Relaxed crystal structures

CsNiBr3 (P63/mmc), relaxed in r2SCAN+U+rVV10:
{"group": "P6_3/mmc", "cell": {"a": 7.453, "c": 6.226}, "sites": [["Cs", "2c", "1/3", "2/3", 0.25], ["Ni", "2a", 0, 0, 0], ["Br", "6h", 0.842, 0.684, 0.25]]}

RbNiBr3 (P63/mmc), relaxed in r2SCAN+U+rVV10:
{"group": "P6_3/mmc", "cell": {"a": 7.285, "c": 6.187}, "sites": [["Rb", "2c", "1/3", "2/3", 0.25], ["Ni", "2a", 0, 0, 0], ["Br", "6h", 0.8385, 0.677, 0.25]]}

LiNiBr3 (R3c), relaxed in r2SCAN+U+rVV10:
{"group": "R3c", "cell": {"a": 6.523, "c": 17.738}, "sites": [["Li", "6a", 0, 0, 0.31], ["Ni", "6a", 0, 0, -0.0033], ["Br", "18b", 0.0266, 0.3406, 0.0754]]}

NiCrBr4 (Pc), relaxed in r2SCAN+U+rVV10:
{"group": "Pc", "cell": {"a": 3.769, "b": 6.431, "c": 12.331, "beta": 88.13}, "sites": [["Cr", "2a", 0, 0.332, 0], ["Ni", "2a", 0.5002, 0.8321, -0.0004], ["Br", "2a", -0.0142, 0.6652, 0.1147], ["Br", "2a", 0.0149, 0.9994, 0.8849], ["Br", "2a", 0.5375, 0.1489, 0.1228], ["Br", "2a", 0.4616, 0.5143, 0.8765]]}

NiFeBr4 (P21), relaxed in r2SCAN+U+rVV10:
{"group": "P2_1", "cell": {"a": 3.698, "b": 12.343, "c": 6.475, "beta": 90.82}, "sites": [["Ni", "2a", 0.2473, 0, 0.4157], ["Fe", "2a", 0.2526, 0.5001, 0.0843], ["Br", "2a", 0.2409, 0.1199, 0.0891], ["Br", "2a", 0.2493, 0.6167, 0.4252], ["Br", "2a", 0.2537, 0.8805, 0.7421], ["Br", "2a", 0.2562, 0.383, 0.7436]]}

CuNiBr4 (Pc), relaxed in r2SCAN+U+rVV10:
{"group": "Pc", "cell": {"a": 3.719, "b": 6.288, "c": 12.602, "beta": 103.25}, "sites": [["Cu", "2a", 0, 0.089, 0], ["Ni", "2a", 0.4993, 0.4111, 0.4997], ["Br", "2a", 0.0897, 0.2365, 0.6141], ["Br", "2a", 0.3443, 0.087, 0.3797], ["Br", "2a", 0.6559, 0.2656, 0.1204], ["Br", "2a", 0.9082, 0.4138, 0.8853]]}

CuNiBr3Cl (Pc), relaxed in r2SCAN+U+rVV10:
{"group": "Pc", "cell": {"a": 3.663, "b": 6.21, "c": 12.437, "beta": 102.2}, "sites": [["Cu", "2a", 0, 0.0898, 0], ["Ni", "2a", 0.4983, 0.4027, 0.4999], ["Cl", "2a", 0.0718, 0.2327, 0.6034], ["Br", "2a", 0.349, 0.0808, 0.3756], ["Br", "2a", 0.6494, 0.2696, 0.1221], ["Br", "2a", 0.9136, 0.4178, 0.884]]}

CuNiBr4 (Pmn21), relaxed in r2SCAN+U+rVV10:
{"group": "Pmn2_1", "cell": {"a": 3.588, "b": 6.537, "c": 12.247}, "sites": [["Cu", "2a", 0, 0.0912, 0], ["Ni", "2a", 0, 0.4076, 0.4988], ["Br", "2a", 0, 0.4527, 0.1214], ["Br", "2a", 0, 0.7321, 0.8763], ["Br", "2a", 0, 0.0643, 0.612], ["Br", "2a", 0, 0.7542, 0.3874]]}

CuNiBr4 (P21), relaxed in r2SCAN+U+rVV10:
{"group": "P2_1", "cell": {"a": 3.736, "b": 12.17, "c": 6.328, "beta": 93.11}, "sites": [["Ni", "2a", 0.2506, 0, 0.4125], ["Cu", "2a", 0.2486, 0.4996, 0.0875], ["Br", "2a", 0.1836, 0.121, 0.0914], ["Br", "2a", 0.3195, 0.8782, 0.7326], ["Br", "2a", 0.2449, 0.6147, 0.4119], ["Br", "2a", 0.2547, 0.3851, 0.762]]}

KNiBr3 (Pnma), relaxed in r2SCAN+U+rVV10:
{"group": "Pnma", "cell": {"a": 9.071, "b": 3.863, "c": 14.818}, "sites": [["K", "4c", 0.437, 0.25, 0.8268], ["Ni", "4c", 0.1573, 0.25, 0.0531], ["Br", "4c", 0.2751, 0.25, 0.205], ["Br", "4c", 0.1763, 0.25, 0.4967], ["Br", "4c", 0.0222, 0.25, 0.9007]]}
